Relaxed point defects in Sm2MgPdO6 (P21/c)

Each is one defect in a periodic cell, named by the atoms that it adds and removes. Nearby atoms may have rearranged, and its site needn't be the most stable one. Unless it was free, the lattice is the bulk crystal's, which may come from another functional.

One O vacancy (Mg20O119Pd20Sm40), relaxed in r2SCAN:
199
Lattice="-10.745 5.6658 7.7318 -10.811 5.6658 -7.716 -5.356 -11.3316 7.7278" pbc="T T T"
O -9.738 4.01 -4.273
O -14.563 6.789 -4.242
Mg -13.479 2.831 -3.852
Mg -8.095 2.827 -3.85
O -11.81 1.699 -3.451
O -12.409 4.567 -3.486
O -10.195 -0.16 -1.96
O -15.619 -0.18 -1.93
Sm -13.358 0.38 -1.877
Sm -7.979 0.372 -1.93
O -14.004 2.687 -1.898
O -8.623 2.666 -1.911
Sm -16.256 3.201 -1.903
Sm -10.866 3.224 -1.928
O -15.635 5.494 -1.931
Sm -13.388 6.032 -1.931
O -7.048 -1.154 -0.4
O -12.372 -0.982 -0.391
O -17.241 1.711 -0.375
O -6.45 1.721 -0.387
O -11.804 1.805 -0.358
O -17.824 4.518 -0.39
O -12.438 4.54 -0.387
O -17.26 7.386 -0.371
Pd -8.098 -2.83 0.006
Mg -16.166 -0.015 0.016
Mg -5.389 -0.004 0.01
Mg -10.753 0.058 -0.012
Pd -18.859 2.838 0.018
Pd -8.071 2.842 0.002
Pd -13.463 2.858 0.018
Mg -16.169 5.667 0.02
Pd -18.863 8.525 0.025
Pd -13.614 -3.04 0.058
O -15.167 -1.777 0.412
O -9.716 -1.714 0.402
O -4.31 -1.712 0.408
O -3.724 1.145 0.41
O -14.504 1.158 0.411
O -9.098 1.168 0.419
O -15.1 3.956 0.414
O -9.683 3.975 0.401
O -19.911 6.845 0.433
O -14.517 6.829 0.428
O -20.437 9.72 0.457
Sm -13.509 -0.443 1.843
O -16.635 -5.404 1.922
Sm -10.718 -3.193 1.931
Sm -5.291 -3.199 1.937
O -12.977 -2.759 1.946
O -7.531 -2.652 1.921
O -18.376 -2.643 1.94
O -2.125 -2.632 1.907
Sm -8.172 -0.375 1.943
Sm -18.957 -0.347 1.945
Sm -16.056 2.445 1.94
Sm -10.676 2.476 1.929
Sm -5.282 2.464 1.929
O -18.305 3.008 1.931
O -12.914 3.037 1.929
O -7.523 3.017 1.913
Sm -18.944 5.293 1.943
Sm -21.442 8.13 1.945
Sm -16.051 8.131 1.95
O -18.298 8.701 1.939
Sm -13.499 -6.049 2
O -11.28 -5.494 1.965
Sm -16.159 -3.083 2.01
Sm -2.77 -0.364 1.951
O -16.706 0.154 1.965
O -11.285 0.183 1.96
O -5.922 0.182 1.957
Sm -13.553 5.303 1.951
O -11.302 5.844 1.975
O -16.699 5.857 1.966
O -14.535 -4.531 3.439
O -14.51 1.099 3.441
O -20.489 4.011 3.441
O -9.716 -7.342 3.473
O -9.138 -4.541 3.484
O -3.76 -4.526 3.455
O -20.499 -1.671 3.463
O -15.1 -1.664 3.491
O -9.724 -1.679 3.458
O -4.323 -1.669 3.454
O -19.911 1.126 3.487
O -9.131 1.126 3.481
O -15.109 3.989 3.466
O -9.71 3.993 3.474
O -19.918 6.799 3.464
O -14.522 6.789 3.491
Pd -10.75 -5.661 3.879
Pd -5.366 -5.66 3.873
Pd -16.139 -5.641 3.853
Mg -18.865 -2.817 3.896
Mg -13.456 -2.832 3.879
Mg -8.065 -2.829 3.868
Pd -21.523 0.004 3.874
Pd -16.138 0.007 3.876
Pd -10.752 0.004 3.869
Pd -5.372 0.001 3.869
Mg -18.863 2.848 3.892
Mg -13.456 2.823 3.865
Mg -8.058 2.828 3.86
Pd -21.53 5.672 3.877
Pd -16.148 5.666 3.875
O -12.395 -6.766 4.235
O -6.987 -6.778 4.268
O -17.187 -3.966 4.273
O -11.797 -3.994 4.297
O -6.403 -3.981 4.283
O -17.76 -1.122 4.277
O -12.361 -1.132 4.254
O -6.989 -1.117 4.268
O -22.561 1.69 4.291
O -17.187 1.688 4.281
O -11.789 1.686 4.272
O -6.408 1.677 4.28
O -23.154 4.546 4.298
O -17.766 4.548 4.27
O -12.368 4.545 4.28
O -17.178 7.353 4.283
Sm -24.079 0.343 5.718
O -8.594 -8.68 5.819
Sm -10.835 -8.122 5.808
Sm -5.434 -8.128 5.818
O -15.608 -5.822 5.772
O -10.208 -5.842 5.789
Sm -13.352 -5.289 5.806
Sm -7.96 -5.287 5.794
O -19.381 -3.021 5.831
O -13.993 -3.011 5.821
O -8.596 -3.004 5.818
Sm -21.617 -2.476 5.819
Sm -16.237 -2.45 5.826
Sm -10.838 -2.458 5.81
O -20.985 -0.208 5.785
O -15.593 -0.168 5.791
O -10.209 -0.172 5.789
Sm -18.752 0.386 5.799
Sm -13.35 0.359 5.774
Sm -7.968 0.373 5.799
O -24.811 2.549 5.825
O -13.998 2.636 5.816
O -19.431 2.657 5.835
O -8.59 2.674 5.825
Sm -16.237 3.198 5.814
Sm -10.84 3.194 5.779
O -15.607 5.483 5.791
Sm -13.376 6.037 5.778
Sm -21.72 3.245 5.916
O -6.412 -9.635 7.338
O -12.39 -6.812 7.318
O -7.039 -6.808 7.335
O -17.21 -3.949 7.35
O -11.826 -3.948 7.338
O -12.403 -1.151 7.32
O -17.797 -1.148 7.329
O -17.222 1.711 7.335
O -11.813 1.726 7.329
O -12.428 4.497 7.301
O -23.201 -1.133 7.352
O -22.671 1.612 7.352
Pd -8.052 -8.501 7.728
Mg -16.132 -5.655 7.74
Mg -10.74 -5.653 7.73
Pd -18.83 -2.829 7.743
Pd -13.443 -2.826 7.735
Mg -21.521 -0.002 7.733
Mg -16.136 0.01 7.739
Mg -10.75 0.007 7.735
Pd -13.444 2.826 7.731
Mg -10.86 5.601 7.717
O -9.673 -7.386 8.109
O -14.477 -4.507 8.136
O -9.095 -4.497 8.139
O -20.452 -1.713 8.135
O -15.065 -1.709 8.13
O -9.668 -1.704 8.127
O -19.882 1.164 8.149
O -14.478 1.156 8.151
Sm -13.509 -6.032 9.654
O -11.262 -5.477 9.677
Sm -16.03 -3.196 9.67
Sm -10.648 -3.185 9.672
O -18.279 -2.645 9.653
O -12.895 -2.649 9.651
Sm -18.914 -0.355 9.674
Sm -13.53 -0.363 9.679
O -16.67 0.184 9.69
O -11.291 0.19 9.68
O -14.486 -4.554 11.179
O -15.077 -1.675 11.193
Pd -16.103 -5.659 11.615
Mg -18.796 -2.821 11.605
Mg -13.43 -2.83 11.611
O -12.316 -6.811 11.956
O -17.146 -3.984 12.012
O -15.537 -5.84 13.552

One O vacancy (Mg20O119Pd20Sm40, charge +1, atomic moments summing to 0.8 μB), relaxed in r2SCAN:
199
Lattice="-10.745 5.6658 7.7318 -10.811 5.6658 -7.716 -5.356 -11.3316 7.7278" pbc="T T T"
O -9.742 4.004 -4.266
O -14.563 6.796 -4.244
Mg -13.482 2.848 -3.862
Mg -8.098 2.811 -3.841
O -11.82 1.7 -3.46
O -12.403 4.576 -3.49
O -15.627 -0.173 -1.934
O -10.234 -0.175 -1.949
Sm -13.387 0.403 -1.936
Sm -7.992 0.366 -1.926
O -14.012 2.686 -1.908
O -8.634 2.654 -1.91
Sm -16.264 3.211 -1.909
Sm -10.873 3.222 -1.928
O -15.634 5.5 -1.933
Sm -13.388 6.034 -1.932
O -7.048 -1.15 -0.396
O -12.412 -1.079 -0.414
O -17.243 1.717 -0.378
O -11.841 1.741 -0.39
O -6.456 1.718 -0.392
O -17.825 4.523 -0.394
O -12.431 4.525 -0.398
O -17.263 7.394 -0.376
Pd -13.51 -2.868 0.009
Pd -8.091 -2.827 0.005
Mg -16.161 0.001 0.011
Mg -10.759 0.03 0
Mg -5.389 0.001 0.006
Pd -18.861 2.844 0.012
Pd -13.468 2.846 0.01
Pd -8.077 2.838 -0.002
Mg -16.169 5.67 0.015
Pd -18.866 8.533 0.025
O -15.122 -1.737 0.427
O -9.716 -1.712 0.392
O -4.314 -1.708 0.408
O -14.507 1.161 0.416
O -9.11 1.164 0.416
O -3.72 1.151 0.4
O -15.09 3.959 0.41
O -9.694 3.966 0.39
O -14.516 6.828 0.426
O -19.909 6.852 0.428
O -20.436 9.732 0.472
O -16.637 -5.379 1.913
Sm -10.682 -3.186 1.937
Sm -5.297 -3.193 1.935
O -12.931 -2.683 1.918
O -18.393 -2.633 1.942
O -7.541 -2.647 1.92
O -2.126 -2.623 1.904
Sm -13.539 -0.379 1.926
Sm -8.163 -0.362 1.944
Sm -2.779 -0.356 1.947
Sm -18.96 -0.336 1.941
Sm -16.065 2.461 1.935
Sm -10.675 2.477 1.93
Sm -5.283 2.472 1.924
O -18.31 3.015 1.926
O -12.917 3.022 1.923
O -7.528 3.017 1.909
Sm -18.945 5.301 1.943
Sm -13.55 5.3 1.945
Sm -21.447 8.13 1.945
Sm -16.047 8.124 1.945
O -18.3 8.674 1.943
Sm -13.484 -6.093 2.031
O -11.283 -5.48 1.956
Sm -16.193 -3.054 2.021
O -16.702 0.155 1.964
O -11.3 0.189 1.953
O -5.916 0.19 1.954
O -11.296 5.841 1.975
O -16.7 5.851 1.961
O -14.536 -4.514 3.394
O -9.721 -7.342 3.468
O -9.139 -4.539 3.484
O -3.749 -4.533 3.471
O -20.501 -1.664 3.463
O -15.096 -1.654 3.493
O -9.722 -1.67 3.461
O -4.325 -1.662 3.451
O -19.918 1.133 3.481
O -14.529 1.122 3.466
O -9.138 1.132 3.479
O -20.506 3.997 3.464
O -15.109 3.993 3.461
O -9.71 3.995 3.473
O -19.923 6.791 3.473
O -14.524 6.787 3.488
Pd -16.135 -5.632 3.841
Pd -10.753 -5.657 3.871
Pd -5.371 -5.656 3.868
Mg -18.873 -2.813 3.899
Mg -13.451 -2.829 3.862
Mg -8.065 -2.822 3.871
Pd -21.526 0.007 3.863
Pd -16.147 0.013 3.881
Pd -10.757 0.009 3.867
Pd -5.371 0.009 3.868
Mg -18.852 2.845 3.877
Mg -13.459 2.835 3.869
Mg -8.058 2.829 3.857
Pd -21.54 5.671 3.875
Pd -16.151 5.666 3.872
O -12.404 -6.765 4.222
O -6.993 -6.773 4.261
O -17.18 -3.954 4.258
O -11.799 -3.987 4.283
O -6.405 -3.975 4.277
O -17.761 -1.123 4.272
O -12.372 -1.117 4.257
O -6.989 -1.11 4.265
O -22.568 1.693 4.266
O -17.194 1.685 4.28
O -11.798 1.687 4.268
O -6.407 1.683 4.28
O -23.164 4.55 4.281
O -17.77 4.55 4.266
O -12.366 4.547 4.275
O -17.183 7.347 4.287
Sm -24.071 0.342 5.691
O -8.579 -8.675 5.815
Sm -10.83 -8.128 5.804
Sm -5.464 -8.115 5.796
O -15.606 -5.819 5.76
O -10.213 -5.844 5.78
Sm -13.351 -5.287 5.806
Sm -7.965 -5.282 5.793
O -19.383 -3.018 5.829
O -13.99 -3.011 5.811
O -8.6 -3 5.816
Sm -21.617 -2.471 5.819
Sm -16.232 -2.451 5.829
Sm -10.844 -2.452 5.806
O -20.997 -0.187 5.781
O -15.604 -0.164 5.794
O -10.213 -0.164 5.783
Sm -18.749 0.378 5.801
Sm -13.358 0.366 5.789
Sm -7.969 0.381 5.797
O -24.815 2.577 5.832
O -14.002 2.643 5.819
O -19.39 2.658 5.825
O -8.59 2.687 5.824
Sm -21.638 3.213 5.833
Sm -16.241 3.199 5.813
Sm -10.842 3.192 5.772
O -15.61 5.484 5.786
Sm -13.384 6.037 5.77
O -6.382 -9.621 7.348
O -12.393 -6.817 7.312
O -7.019 -6.811 7.33
O -17.215 -3.951 7.348
O -11.825 -3.946 7.334
O -17.798 -1.147 7.331
O -12.404 -1.149 7.322
O -22.658 1.657 7.314
O -17.217 1.716 7.344
O -11.815 1.731 7.331
O -12.439 4.497 7.292
O -23.216 -1.107 7.359
Pd -8.044 -8.498 7.725
Mg -16.132 -5.657 7.732
Mg -10.742 -5.654 7.721
Pd -18.833 -2.828 7.74
Pd -13.444 -2.827 7.728
Mg -21.525 0.011 7.731
Mg -16.138 0.01 7.742
Mg -10.75 0.012 7.73
Pd -13.449 2.83 7.731
Mg -10.884 5.582 7.717
O -9.667 -7.385 8.096
O -14.478 -4.508 8.129
O -9.095 -4.496 8.129
O -20.458 -1.71 8.128
O -15.067 -1.71 8.124
O -9.667 -1.697 8.124
O -19.877 1.165 8.141
O -14.479 1.159 8.154
Sm -13.514 -6.033 9.647
O -18.281 -2.645 9.649
O -12.902 -2.649 9.643
O -11.262 -5.482 9.667
Sm -16.033 -3.197 9.663
Sm -10.655 -3.185 9.654
Sm -18.914 -0.356 9.671
Sm -13.528 -0.364 9.671
O -16.671 0.189 9.689
O -11.285 0.189 9.678
O -14.481 -4.552 11.191
O -15.085 -1.673 11.191
Pd -16.101 -5.657 11.616
Mg -18.802 -2.821 11.595
Mg -13.434 -2.821 11.602
O -12.318 -6.807 11.947
O -17.149 -3.983 12.006
O -15.527 -5.835 13.56

One O vacancy (Mg8O47Pd8Sm16, charge +2), relaxed in HSE06:
79
Lattice="-10.778 0 0.0079 -5.356 5.6658 7.7278 5.356 5.6658 -7.7278" pbc="T T T"
Sm 2.559 5.291 -5.781
O -0.551 5.882 -5.759
O -5.941 5.962 -5.793
Sm -2.72 5.178 -5.665
O -3.806 6.797 -4.402
O -4.374 3.984 -4.264
O 1.013 3.995 -4.279
O 1.611 6.76 -4.224
Pd -5.392 5.687 -3.897
Pd -0.01 5.665 -3.858
Mg -8.097 2.849 -3.846
Mg 2.64 8.518 -3.83
O -7.009 4.581 -3.466
O -1.658 4.575 -3.513
O -6.416 7.37 -3.472
O -1.043 7.327 -3.447
Sm -5.425 3.197 -1.977
O 0.547 5.447 -1.961
O -4.84 5.472 -1.99
Sm -8.023 6.082 -1.985
Sm -0.127 8.861 -1.958
O -3.218 2.617 -1.898
Sm -0.126 3.193 -1.93
Sm -2.594 6.029 -1.915
O -8.673 8.326 -1.868
O -3.266 8.263 -1.911
Sm -5.467 8.854 -1.89
O -8.686 2.571 -1.843
O -6.53 1.709 -0.463
O -7.049 4.501 -0.469
O -1.714 10.139 -0.451
O -1.027 1.721 -0.366
O -1.655 4.485 -0.418
O -6.515 7.368 -0.423
O -1.079 7.396 -0.403
O -7.102 10.207 -0.396
Mg -5.398 0.005 0.004
Pd -2.692 2.819 -0.004
Pd -8.022 2.925 -0.028
Mg -10.758 5.664 0.007
Mg -5.358 5.685 -0.007
Pd -8.093 8.516 0.022
Pd -2.707 8.485 -0.007
Mg -0.157 11.218 0.006
O -3.718 1.156 0.421
O -4.318 3.916 0.352
O -3.722 6.822 0.422
O -4.327 9.585 0.398
O -9.657 3.918 0.452
O -9.114 6.845 0.459
O -9.644 9.705 0.51
Sm -5.238 2.472 1.942
O -2.251 3.043 1.917
O -7.455 3.067 1.856
Sm -2.792 5.314 1.922
Sm -10.685 8.112 1.936
O -7.485 8.652 1.921
O -2.129 8.714 1.885
Sm -8.147 5.331 1.981
O -11.321 5.822 1.968
O -5.903 5.848 1.985
Sm -5.254 8.109 1.952
Sm -10.86 2.61 2.054
O -9.694 4.018 3.458
O -4.345 4.007 3.471
O -9.151 6.774 3.481
O -3.733 6.762 3.483
Mg -8.06 2.818 3.835
Pd -10.744 5.66 3.86
Pd -5.357 5.668 3.898
Mg -8.051 8.452 3.879
O -12.324 4.509 4.226
O -6.968 4.559 4.285
O -11.777 7.338 4.255
O -6.388 7.328 4.301
Sm -13.289 5.98 5.663
O -10.218 5.463 5.765
O -4.768 5.475 5.825
Sm -7.999 6.014 5.781

One O vacancy (Mg8O47Pd8Sm16, charge +1, atomic moments summing to 0.9 μB), relaxed in HSE06:
79
Lattice="-10.778 0 0.0079 -5.356 5.6658 7.7278 5.356 5.6658 -7.7278" pbc="T T T"
Sm 2.561 5.299 -5.776
O -0.548 5.873 -5.755
O -5.941 5.955 -5.799
Sm -2.726 5.204 -5.68
O -3.808 6.795 -4.388
O -4.367 3.997 -4.283
O 1.018 3.998 -4.287
O 1.602 6.766 -4.24
Mg -8.096 2.845 -3.851
Pd -5.39 5.687 -3.896
Pd -0.006 5.664 -3.855
Mg 2.646 8.507 -3.836
O -7.007 4.579 -3.461
O -1.656 4.575 -3.512
O -6.416 7.363 -3.46
O -1.043 7.319 -3.43
O 0.553 5.446 -1.958
O -4.813 5.49 -2
Sm -0.117 8.859 -1.956
O -8.688 2.551 -1.884
O -3.266 2.616 -1.894
Sm -5.5 3.23 -1.915
Sm -0.088 3.187 -1.914
Sm -2.588 6.026 -1.92
Sm -7.999 6.061 -1.939
O -8.664 8.323 -1.867
O -3.267 8.265 -1.909
Sm -5.469 8.857 -1.903
O -7.014 4.602 -0.451
O -1.712 10.14 -0.462
O -6.51 1.674 -0.45
O -1.044 1.71 -0.386
O -1.675 4.494 -0.42
O -6.49 7.42 -0.4
O -1.076 7.398 -0.403
O -7.101 10.212 -0.388
Mg -5.393 0.007 -0.003
Pd -8.085 2.82 0.001
Pd -2.699 2.818 -0.008
Mg -10.766 5.654 0.012
Mg -5.37 5.698 -0.015
Pd -8.092 8.528 0.024
Pd -2.703 8.488 -0.006
Mg -0.155 11.223 -0.003
O -3.715 1.153 0.422
O -9.719 3.899 0.447
O -4.315 3.919 0.364
O -9.117 6.848 0.45
O -3.721 6.827 0.427
O -4.317 9.593 0.405
O -9.654 9.705 0.5
Sm -5.278 2.472 1.928
O -7.484 3.019 1.898
O -2.223 3.04 1.911
Sm -8.135 5.275 1.913
Sm -2.797 5.302 1.918
Sm -10.67 8.111 1.944
Sm -5.262 8.113 1.947
O -7.49 8.676 1.924
O -2.116 8.722 1.884
Sm -10.823 2.599 2.025
O -11.333 5.838 1.969
O -5.905 5.853 1.991
O -9.699 4.013 3.453
O -4.348 4.001 3.461
O -9.131 6.755 3.454
O -3.735 6.763 3.461
Mg -8.058 2.818 3.843
Pd -10.737 5.662 3.856
Pd -5.353 5.67 3.897
Mg -8.063 8.461 3.888
O -12.33 4.52 4.234
O -6.957 4.554 4.292
O -11.762 7.345 4.262
O -6.384 7.336 4.307
Sm -13.281 6.01 5.686
O -10.202 5.448 5.758
O -4.761 5.47 5.823
Sm -7.993 6.025 5.767

One O vacancy (Mg8O47Pd8Sm16), loosely relaxed in HSE06:
79
Lattice="-10.778 0 0.0079 -5.356 5.6658 7.7278 5.356 5.6658 -7.7278" pbc="T T T"
Sm 2.568 5.309 -5.777
O -5.935 5.942 -5.799
Sm -2.748 5.25 -5.717
O -0.551 5.856 -5.748
O -4.348 4.022 -4.324
O 1.032 4.002 -4.291
O -3.804 6.787 -4.345
O 1.586 6.78 -4.274
Mg -8.087 2.837 -3.858
Pd -5.384 5.679 -3.886
Pd 0 5.66 -3.851
Mg -2.704 8.492 -3.867
Mg -2.725 2.818 -3.834
Mg 2.654 8.49 -3.846
O -1.642 4.57 -3.495
O -7.003 4.568 -3.439
O -1.036 7.318 -3.421
O -6.416 7.351 -3.442
O 0.563 5.443 -1.954
O -4.781 5.494 -2.006
O -8.686 2.523 -1.905
O -3.327 2.614 -1.891
Sm -0.059 3.181 -1.896
Sm -2.576 6.028 -1.933
Sm -7.972 6.05 -1.888
O -8.646 8.332 -1.871
O -3.267 8.275 -1.901
Sm -5.472 8.868 -1.923
Sm -0.098 8.864 -1.95
Sm -5.599 3.263 -1.822
O -1.704 10.15 -0.47
O -6.524 1.626 -0.411
O -1.081 1.698 -0.417
O -1.703 4.504 -0.419
O -6.975 4.726 -0.428
O -1.071 7.403 -0.407
O -6.442 7.495 -0.364
O -7.092 10.211 -0.389
Pd -2.717 2.818 -0.015
Mg -10.78 5.648 0.012
Mg -5.36 5.74 -0.025
Pd -8.084 8.543 0.022
Pd -2.692 8.498 -0.003
Mg -0.141 11.247 -0.013
Pd -8.203 2.634 0.053
O -3.726 1.155 0.426
O -9.781 3.864 0.425
O -4.328 3.918 0.38
O -9.114 6.848 0.434
O -3.708 6.84 0.438
O -4.295 9.611 0.423
O -9.669 9.695 0.467
Sm -8.109 5.217 1.818
Sm -5.315 2.46 1.927
O -7.532 2.945 1.928
O -2.195 3.033 1.901
Sm -2.799 5.289 1.916
Sm -10.645 8.111 1.945
Sm -5.276 8.127 1.946
O -7.498 8.717 1.923
O -2.091 8.733 1.884
Sm -10.787 2.575 2.01
O -11.34 5.854 1.967
O -5.903 5.86 1.993
O -9.701 4.011 3.438
O -9.113 6.743 3.421
O -3.736 6.766 3.44
O -4.347 4 3.45
Pd -10.727 5.666 3.848
Pd -5.351 5.674 3.891
O -12.328 4.523 4.232
O -6.944 4.544 4.291
O -11.75 7.348 4.281
O -6.383 7.346 4.305
Sm -13.283 6.015 5.699
Sm -7.986 6.039 5.745
O -10.186 5.439 5.751
O -4.762 5.47 5.814
Mg -10.74 5.665 7.724

Ca in place of one Sm atom (CaMg8O48Pd8Sm15, charge +1), loosely relaxed in r2SCAN:
80
Lattice="-10.778 0 0.0079 -5.356 5.6658 7.7278 5.356 5.6658 -7.7278" pbc="T T T"
Mg -5.436 5.659 -7.652
Sm 2.487 5.356 -5.868
Sm -2.753 5.284 -5.767
O -0.521 5.873 -5.815
O -6.031 5.826 -5.653
O 1.077 4.04 -4.296
O -3.842 6.747 -4.258
O 1.606 6.799 -4.252
O -4.422 3.928 -4.18
Pd -0.014 5.68 -3.889
Mg -8.088 8.482 -3.832
Pd -5.389 5.652 -3.719
O -1.656 4.573 -3.543
O -1.079 7.358 -3.513
O -6.391 7.361 -3.391
O -7.033 4.381 -2.679
O 0.385 5.503 -1.955
O -8.844 2.444 -1.928
O -2.968 2.655 -1.926
Sm -5.211 2.942 -1.938
Sm -0.207 3.218 -1.923
O -4.649 5.377 -1.924
Sm -2.479 6.059 -1.909
Ca -8.225 6.255 -1.915
O -3.198 8.326 -1.894
O -8.664 8.488 -1.898
Sm -5.461 8.886 -1.898
Sm -0.127 8.882 -1.944
O -7.01 4.388 -1.129
O -6.552 1.64 -0.51
O -6.426 7.41 -0.361
O -7.039 10.185 -0.393
O -1.654 10.191 -0.374
O -1.046 1.72 -0.298
O -1.652 4.525 -0.323
O -1.042 7.42 -0.339
Pd -8.138 2.785 -0.121
Mg -5.33 5.711 -0.108
Pd -2.67 2.838 0.03
Mg -10.746 5.67 0.021
Pd -8.068 8.519 0.008
Pd -2.681 8.519 0.034
O -3.776 1.194 0.326
O -4.342 3.935 0.362
O -9.683 3.968 0.38
O -9.101 6.834 0.416
O -3.703 6.833 0.417
O -4.317 9.633 0.374
O -9.664 9.674 0.449
O -9.135 1.209 0.524
O -7.507 3.087 1.799
Sm -5.291 2.495 1.939
O -2.194 2.988 1.945
Sm -2.759 5.283 1.927
O -5.951 5.792 1.859
Sm -5.272 8.1 1.901
Sm -10.699 8.151 1.924
O -7.51 8.679 1.909
Sm -10.717 2.464 1.963
Sm -8.229 5.333 2.002
O -11.29 5.846 1.96
O -2.146 8.75 1.993
O -3.771 6.754 3.415
O -9.708 3.992 3.466
O -4.333 3.98 3.461
O -9.164 6.829 3.519
Mg -8.069 2.838 3.833
Pd -5.389 5.648 3.807
Mg -8.027 8.495 3.817
Pd -10.763 5.673 3.872
Mg -2.746 8.438 3.934
O -12.351 4.525 4.242
O -7.013 4.541 4.205
O -6.395 7.331 4.197
O -11.829 7.33 4.264
O -4.935 5.494 5.767
O -10.174 5.553 5.773
Sm -13.427 5.912 5.759
Sm -7.894 6.009 5.782
Mg -10.779 5.679 7.698
